Relaxed point defects in SrGaTaO5 (C2/c)

Each is one defect in a periodic cell, named by the atoms that it adds and removes. Nearby atoms may have rearranged, and its site needn't be the most stable one. Unless it was free, the lattice is the bulk crystal's, which may come from another functional.

Ta in place of one O atom (Ga10O49Sr10Ta11, charge +6, atomic moments summing to 0.8 μB), loosely relaxed in r2SCAN:
80
Lattice="6.5251 4.6195 -6.8097 7.2991 4.6195 6.8667 10.3682 -4.6195 0.0428" pbc="T T T"
Ga 12.596 1.755 -5.231
Sr 9.215 2.983 -5.101
O 16.28 0.49 -4.917
O 11.538 2.809 -4.187
O 4.704 2.759 -4.137
O 13.427 0.57 -4.012
O 10.031 5.183 -3.881
Ta 15.104 -0.032 -3.49
Ta 11.919 4.667 -3.459
O 10.264 -0.74 -2.923
O 12.299 6.491 -2.762
O 8.944 1.736 -2.668
O 13.639 4.099 -2.686
O 16.077 1.542 -2.509
Sr 11.368 1.414 -2.052
Sr 18.642 1.364 -2.106
Sr 14.816 6.168 -2.043
Sr 4.281 1.574 -1.763
Ga 11.126 -1.835 -1.717
O 7.666 -0.617 -1.669
O 14.678 -0.503 -1.661
O 17.838 3.843 -1.688
O 11.359 3.923 -1.62
Ga 11.252 7.486 -1.633
Ga 8.254 2.204 -1.045
Ga 13.242 3.858 -0.884
Ta 15.613 2.102 -0.761
O 6.499 1.786 -0.688
O 10.061 -2.822 -0.594
O 12.04 -0.581 -0.649
O 13.582 1.989 -0.57
O 8.663 3.95 -0.632
O 10.171 6.366 -0.609
O 16.864 6.417 -0.626
O 5.024 -0.61 -0.484
O 15.223 4.039 -0.489
O 22.451 4.044 -0.463
Ta 6.791 -0.091 -0.036
Ta 17.252 4.645 0.016
Ta 13.908 9.165 0.049
Ta 13.698 -0.083 0.127
Ta 10.377 4.516 0.067
O 8.741 0.864 0.304
O 1.901 0.472 0.544
O 17.271 2.596 0.514
O 12.456 4.958 0.491
O 19.033 5.093 0.601
O 7.317 -1.884 0.677
O 14.218 -1.844 0.711
O 15.598 0.654 0.669
O 10.859 2.73 0.713
O 14.247 7.349 0.735
Ga 2.72 1.675 1.633
Sr 9.658 -1.586 1.654
O 6.289 0.557 1.748
Ga 9.681 1.706 1.679
Sr 19.879 2.94 1.709
Sr 6.222 3.053 1.668
O 16.497 5.066 1.739
Ga 13.158 6.262 1.689
O 13.043 0.556 1.798
O 9.806 5.157 1.756
Ga 16.506 1.704 1.996
Sr 12.833 3.03 2.244
O 11.94 -1.864 2.635
O 8.55 2.805 2.647
O 10.438 0.526 2.854
O 17.494 0.521 2.894
O 15.273 2.686 2.874
O 13.954 5.177 2.934
Ta 12.248 -0.095 3.515
Ta 15.743 4.545 3.471
Ta 8.924 4.589 3.471
O 10.759 3.986 3.984
O 19.638 1.823 4.139
O 13.964 -0.708 4.184
O 12.615 1.698 4.326
O 8.164 4.003 5.143
Sr 15.005 1.483 5.224
Ga 11.492 2.848 5.213

Ta in place of one O atom (Ga10O49Sr10Ta11, charge -2, atomic moments summing to 0.7 μB), loosely relaxed in r2SCAN:
80
Lattice="6.5251 4.6195 -6.8097 7.2991 4.6195 6.8667 10.3682 -4.6195 0.0428" pbc="T T T"
O 16.135 0.521 -5.051
Ga 12.657 1.752 -5.063
Sr 9.242 3.057 -5.024
O 11.539 2.814 -4.062
O 4.487 2.806 -4.047
O 13.54 0.599 -3.933
O 10.144 5.206 -3.931
Ta 12.025 4.647 -3.4
Ta 15.328 0.086 -3.288
O 13.808 4.047 -2.955
O 10.404 -0.553 -2.914
O 6.776 4.067 -2.772
O 8.819 1.787 -2.731
O 12.374 6.508 -2.699
O 15.68 1.863 -2.592
Sr 14.849 6.204 -1.989
Sr 11.097 1.554 -1.751
Ga 7.717 2.841 -1.75
O 17.828 3.986 -1.769
Ga 11.087 -1.745 -1.677
O 7.533 -0.558 -1.715
O 11.294 4.089 -1.66
Ga 11.209 7.473 -1.672
O 14.567 -0.625 -1.642
Sr 18.053 1.539 -1.604
Sr 4.202 1.569 -1.648
Ga 14.618 3.093 -1.387
O 13.364 1.694 -0.878
O 10.009 -2.819 -0.622
O 6.574 1.899 -0.649
O 8.666 4.04 -0.63
O 10.077 6.454 -0.643
O 16.928 6.504 -0.59
O 11.915 -0.6 -0.488
O 22.452 4.012 -0.507
O 5.062 -0.505 -0.446
Ta 6.911 0.032 0.004
Ta 13.729 0.056 0.01
Ta 10.422 4.615 -0.007
Ta 17.304 4.554 0.004
Ta 13.88 9.199 0.052
O 8.769 0.49 0.548
O 1.833 0.515 0.63
O 15.521 0.605 0.638
O 10.744 2.736 0.633
O 12.394 5.082 0.623
O 7.276 -1.815 0.744
O 14.172 -1.849 0.727
O 17.696 2.708 0.659
O 19.109 5.205 0.677
Ta 14.746 4.618 0.814
O 14.202 7.305 0.762
Ga 15.828 2.327 1.31
Ga 9.607 1.692 1.63
O 6.189 0.688 1.712
Ga 2.737 1.714 1.724
Sr 6.135 3.204 1.673
Sr 9.553 -1.58 1.835
O 13.01 0.645 1.786
O 9.844 5.197 1.764
O 16.539 5.259 1.768
Ga 12.896 6.471 1.801
Sr 19.749 3.078 1.984
Sr 12.537 3.087 2.282
O 8.531 2.775 2.639
O 11.922 -1.871 2.754
O 17.581 0.49 2.788
O 10.494 0.62 2.845
O 13.935 5.271 2.809
O 15.665 2.432 3.289
Ta 15.755 4.372 3.409
Ta 8.828 4.641 3.39
Ta 12.305 -0.041 3.456
O 10.816 3.997 3.996
O 14.051 -0.631 4.118
O 19.589 1.821 4.246
O 12.653 1.735 4.34
O 8.171 4.019 5.165
Ga 11.544 2.909 5.289
Sr 14.914 1.507 5.377

Ta in place of one Sr atom (Ga10O50Sr9Ta11, charge +3), loosely relaxed in r2SCAN:
80
Lattice="6.5251 4.6195 -6.8097 7.2991 4.6195 6.8667 10.3682 -4.6195 0.0428" pbc="T T T"
Sr 9.087 3.044 -5.082
O 16.002 1.271 -5.032
Ga 12.572 1.67 -5.035
Ta 15.406 3.153 -4.507
O 11.493 2.781 -4.061
O 4.637 2.868 -4.147
O 10.078 5.141 -3.998
O 13.543 0.567 -3.921
Ta 8.454 -0.006 -3.372
Ta 15.365 0.022 -3.398
Ta 11.783 4.641 -3.441
O 14.022 3.807 -3.214
O 10.294 -0.535 -2.912
O 6.839 4.095 -2.947
O 8.843 1.847 -2.72
O 15.758 2.026 -2.739
O 12.255 6.454 -2.679
Ga 11.13 -1.724 -1.779
Sr 4.246 1.621 -1.755
Ga 7.709 2.925 -1.781
O 14.768 -0.426 -1.664
Sr 11.18 1.542 -1.722
O 7.819 -0.549 -1.565
Sr 18.063 1.555 -1.581
Ga 14.584 2.903 -1.582
O 11.408 4.028 -1.635
O 17.981 4.052 -1.633
Ga 11.162 7.508 -1.592
Sr 14.497 6.272 -1.512
O 9.939 -2.762 -0.854
O 12.136 -0.591 -0.733
O 8.667 4.048 -0.693
O 5.231 -0.733 -0.58
O 6.672 1.853 -0.634
O 13.459 1.867 -0.611
O 10.045 6.412 -0.62
O 16.85 6.492 -0.577
O 15.378 4.151 -0.541
O 22.301 4.129 -0.395
Ta 10.306 -4.463 -0.01
Ta 6.868 0.032 0.004
Ta 10.418 4.551 0.045
Ta 13.803 -0.004 0.067
Ta 17.225 4.624 0.078
O 1.712 0.584 0.628
O 19.056 5.187 0.635
O 14.195 -1.882 0.685
O 10.667 2.627 0.731
O 12.2 5.126 0.694
O 15.557 0.56 0.763
O 17.566 2.777 0.756
O 14.074 7.527 0.803
O 7.365 -1.838 1
O 8.68 0.153 0.98
Ga 13.031 -2.888 1.709
O 12.89 0.473 1.723
O 6.114 0.61 1.721
O 9.634 5.089 1.734
Ga 9.64 1.55 1.825
Ga 16.494 1.728 1.844
Sr 13.049 3.006 1.801
Sr 19.945 3.012 1.757
Sr 6.148 3.075 1.77
O 16.419 5.185 1.759
Ga 13.071 6.333 1.783
O 10.246 -0.044 2.768
O 17.453 0.524 2.865
O 8.594 2.652 2.885
O 15.344 2.741 2.886
O 12.052 -2.005 2.951
O 13.906 5.205 2.99
Ta 12.328 -0.171 3.49
Ta 8.862 4.596 3.457
O 12.427 1.773 4.022
O 14.104 -0.552 4.117
O 19.6 1.84 4.112
O 10.641 4.131 4.167
Sr 14.861 1.594 5.238
Ga 11.459 2.84 5.169
O 7.993 4.105 5.192

Ta in place of one Sr atom (Ga10O50Sr9Ta11, charge +2, atomic moments summing to 0.8 μB), loosely relaxed in r2SCAN:
80
Lattice="6.5251 4.6195 -6.8097 7.2991 4.6195 6.8667 10.3682 -4.6195 0.0428" pbc="T T T"
Ga 12.595 1.682 -5.05
Sr 9.112 3.038 -5.089
O 15.981 1.118 -5.049
Ta 15.458 3.204 -4.477
O 4.62 2.843 -4.139
O 11.492 2.759 -4.053
O 10.099 5.123 -4
O 13.52 0.549 -3.916
Ta 15.359 0.023 -3.427
Ta 11.822 4.615 -3.43
O 13.957 3.846 -3.165
O 10.287 -0.541 -2.895
O 6.819 4.071 -2.93
O 8.835 1.844 -2.722
O 15.745 2 -2.74
O 12.257 6.446 -2.676
Ga 11.129 -1.723 -1.758
Ga 7.698 2.911 -1.766
O 14.743 -0.428 -1.662
Sr 11.166 1.543 -1.71
Sr 4.263 1.614 -1.75
O 7.784 -0.553 -1.6
Sr 18.045 1.555 -1.605
Ga 14.571 2.907 -1.597
O 11.374 4.025 -1.631
O 17.992 4.05 -1.635
Ga 11.156 7.505 -1.607
Sr 14.495 6.265 -1.516
O 9.942 -2.773 -0.844
O 12.126 -0.585 -0.711
O 8.648 4.05 -0.68
O 5.216 -0.719 -0.57
O 6.66 1.841 -0.632
O 13.457 1.87 -0.595
O 10.028 6.424 -0.627
O 16.851 6.489 -0.591
O 15.388 4.137 -0.533
O 22.313 4.103 -0.409
Ta 10.293 -4.455 0.039
Ta 6.893 0.006 0.024
Ta 13.819 -0.008 0.049
Ta 10.398 4.569 0.053
Ta 17.231 4.621 0.066
O 1.727 0.579 0.625
O 19.06 5.187 0.633
O 14.198 -1.886 0.686
O 15.576 0.549 0.75
O 10.681 2.66 0.738
O 12.196 5.14 0.673
O 17.572 2.772 0.751
O 14.087 7.523 0.813
O 7.364 -1.858 0.94
O 8.684 0.249 0.926
O 12.92 0.484 1.728
O 6.101 0.606 1.716
Ga 2.683 1.716 1.678
O 9.627 5.102 1.743
Ga 9.629 1.594 1.816
Ga 16.497 1.722 1.834
Sr 13.051 3.009 1.789
Sr 19.929 3.015 1.766
Sr 6.157 3.061 1.769
O 16.439 5.184 1.759
Ga 13.06 6.337 1.776
O 10.277 0.048 2.776
O 12.07 -1.997 2.948
O 17.449 0.528 2.87
O 8.577 2.676 2.889
O 15.348 2.739 2.867
O 13.91 5.197 2.961
Ta 12.328 -0.155 3.47
Ta 8.85 4.601 3.491
Ta 15.75 4.609 3.487
O 12.453 1.786 4.033
O 14.11 -0.543 4.111
O 19.601 1.849 4.129
O 10.649 4.131 4.154
Ga 11.471 2.849 5.172
O 8.003 4.107 5.203
Sr 14.861 1.594 5.263

Ta in place of one Ga atom (Ga9O50Sr10Ta11, charge +2), relaxed in r2SCAN:
80
Lattice="6.5251 4.6195 -6.8097 7.2991 4.6195 6.8667 10.3682 -4.6195 0.0428" pbc="T T T"
Ta 6.537 4.613 -6.793
Ga 12.676 1.717 -5.093
Sr 9.221 3.055 -5.088
O 16.128 0.544 -5.049
O 4.608 2.755 -4.06
O 11.556 2.782 -4.082
O 10.133 5.194 -3.988
O 13.544 0.569 -3.939
Ta 8.468 0.016 -3.38
Ta 11.923 4.623 -3.382
Ta 15.351 -0.011 -3.339
O 10.279 -0.559 -2.814
O 6.78 4.055 -2.757
O 13.732 4.073 -2.782
O 15.729 1.849 -2.681
O 8.838 1.862 -2.7
O 12.285 6.474 -2.682
Sr 11.229 1.571 -1.811
Sr 4.221 1.58 -1.717
Ga 7.696 2.88 -1.673
Ga 14.605 2.892 -1.66
O 18.052 4.05 -1.661
O 11.155 4.054 -1.661
Ga 11.106 -1.687 -1.623
O 14.553 -0.577 -1.648
O 7.715 -0.549 -1.647
Sr 18.006 1.554 -1.614
Ga 11.199 7.518 -1.648
Sr 14.513 6.158 -1.504
O 6.559 1.832 -0.653
O 10.004 6.496 -0.663
O 10.01 -2.765 -0.615
O 5.052 -0.577 -0.608
O 13.462 1.858 -0.647
O 16.891 6.455 -0.624
O 11.969 -0.509 -0.515
O 8.616 3.998 -0.512
O 15.468 4.033 -0.491
O 22.381 4.076 -0.476
Ta 6.786 -0.041 -0.022
Ta 13.795 0.011 0.048
Ta 10.388 4.711 0.004
Ta 17.282 4.611 0.069
O 1.812 0.546 0.588
O 8.751 0.564 0.626
O 12.195 5.205 0.621
O 19.09 5.174 0.649
O 7.267 -1.844 0.691
O 14.159 -1.849 0.718
O 15.586 0.574 0.679
O 10.825 2.752 0.744
O 17.657 2.755 0.744
O 14.184 7.385 0.763
O 6.191 0.583 1.726
Ga 2.685 1.719 1.708
Ta 9.609 1.746 1.746
Sr 13.184 3.074 1.696
Sr 9.591 -1.644 1.77
O 12.999 0.588 1.762
Ga 16.51 1.739 1.771
Sr 6.043 3.071 1.759
Sr 19.96 3.079 1.802
O 9.606 5.166 1.75
O 16.523 5.192 1.774
Ga 13.058 6.351 1.799
O 8.389 2.744 2.743
O 11.939 -1.851 2.795
O 15.404 2.769 2.827
O 10.452 0.568 2.887
O 17.389 0.56 2.897
O 13.95 5.176 2.905
Ta 12.422 -0.048 3.502
Ta 8.805 4.711 3.496
O 14.18 -0.566 4.031
O 10.591 4 3.996
O 12.654 1.827 4.149
O 19.547 1.867 4.215
Ga 11.471 2.844 5.127
Sr 15.019 1.592 5.199
O 8.053 4.025 5.151

Ta in place of one Ga atom (Ga9O50Sr10Ta11, charge +1, atomic moments summing to 0.8 μB), loosely relaxed in r2SCAN:
80
Lattice="6.5251 4.6195 -6.8097 7.2991 4.6195 6.8667 10.3682 -4.6195 0.0428" pbc="T T T"
Ta 6.531 4.609 -6.8
Ga 12.679 1.712 -5.095
Sr 9.226 3.061 -5.09
O 16.119 0.551 -5.044
O 4.61 2.75 -4.057
O 11.558 2.78 -4.093
O 10.127 5.192 -3.985
O 13.54 0.567 -3.933
Ta 8.47 0.013 -3.382
Ta 11.929 4.623 -3.376
Ta 15.35 -0.01 -3.338
O 10.271 -0.565 -2.801
O 6.782 4.054 -2.767
O 13.752 4.078 -2.793
O 8.836 1.861 -2.702
O 15.735 1.852 -2.676
O 12.293 6.476 -2.681
Sr 11.226 1.577 -1.812
O 7.705 -0.554 -1.653
Sr 4.206 1.58 -1.712
Ga 7.695 2.882 -1.678
Ga 14.609 2.898 -1.66
O 11.156 4.054 -1.692
Ga 11.178 7.514 -1.658
Ga 11.116 -1.7 -1.621
O 14.553 -0.575 -1.648
Sr 18.022 1.549 -1.613
O 18.066 4.045 -1.642
Sr 14.507 6.172 -1.496
O 6.556 1.834 -0.66
O 13.462 1.863 -0.654
O 9.988 6.52 -0.655
O 9.999 -2.757 -0.609
O 5.048 -0.577 -0.595
O 16.893 6.454 -0.622
O 11.964 -0.507 -0.51
O 8.613 4.005 -0.533
O 15.459 4.036 -0.482
O 22.375 4.071 -0.481
Ta 6.79 -0.037 -0.02
Ta 10.392 4.705 0.012
Ta 13.789 0.016 0.052
Ta 17.286 4.606 0.068
O 1.811 0.548 0.594
O 8.753 0.562 0.616
O 12.213 5.201 0.612
O 7.269 -1.845 0.691
O 14.158 -1.845 0.72
O 15.599 0.57 0.663
O 10.826 2.74 0.739
O 19.098 5.167 0.654
O 17.651 2.751 0.75
O 14.19 7.385 0.78
O 6.183 0.593 1.717
Ga 2.685 1.719 1.711
Ta 9.605 1.748 1.747
Sr 13.18 3.08 1.692
O 9.607 5.152 1.748
Sr 9.592 -1.644 1.766
O 13.018 0.6 1.759
Ga 16.507 1.73 1.773
Sr 6.038 3.071 1.768
Sr 19.964 3.053 1.799
O 16.525 5.195 1.78
Ga 13.058 6.347 1.801
O 11.935 -1.849 2.791
O 8.381 2.731 2.755
O 15.398 2.768 2.821
O 10.46 0.566 2.887
O 17.37 0.552 2.906
O 13.943 5.171 2.912
Ta 12.408 -0.042 3.5
Ta 8.806 4.703 3.479
O 14.189 -0.564 4.008
O 10.6 4.004 4.005
O 12.657 1.831 4.161
O 19.563 1.888 4.213
Ga 11.473 2.85 5.134
Sr 15.023 1.584 5.187
O 8.057 4.04 5.178
